Relaxed point defects in Ti3OsGa5 (P-62m)

Each is one defect in a periodic cell, named by the atoms that it adds and removes. Nearby atoms may have rearranged, and its site needn't be the most stable one. Unless it was free, the lattice is the bulk crystal's, which may come from another functional.

One interstitial H atom (Ga10HOs2Ti6), relaxed in r2SCAN with the lattice free:
19
Lattice="-3.2417 -5.6147 0 6.4833 0 0 0 0 7.8658" pbc="T T T"
Ga -2.385 -4.259 1.944
Ga 3.283 -1.926 1.913
Ga 0.855 -1.465 1.944
Ga 4.897 -0.053 1.944
Ga 0.042 -3.797 2.09
Ti 2.04 -3.381 3.914
Ti 5.165 -2.275 3.914
Os 0.042 -0.054 3.914
Ti 2.645 -0.121 3.914
Ga 0.042 -3.797 5.737
Ga -2.385 -4.259 5.884
Ga 3.283 -1.926 5.915
Ga 0.855 -1.465 5.884
Ga 4.897 -0.053 5.884
H 0.042 -3.797 7.847
Ti 1.943 -3.424 7.847
Ti -1.233 -2.337 7.847
Os 0.042 -0.054 7.847
Ti 2.656 -0.016 7.847
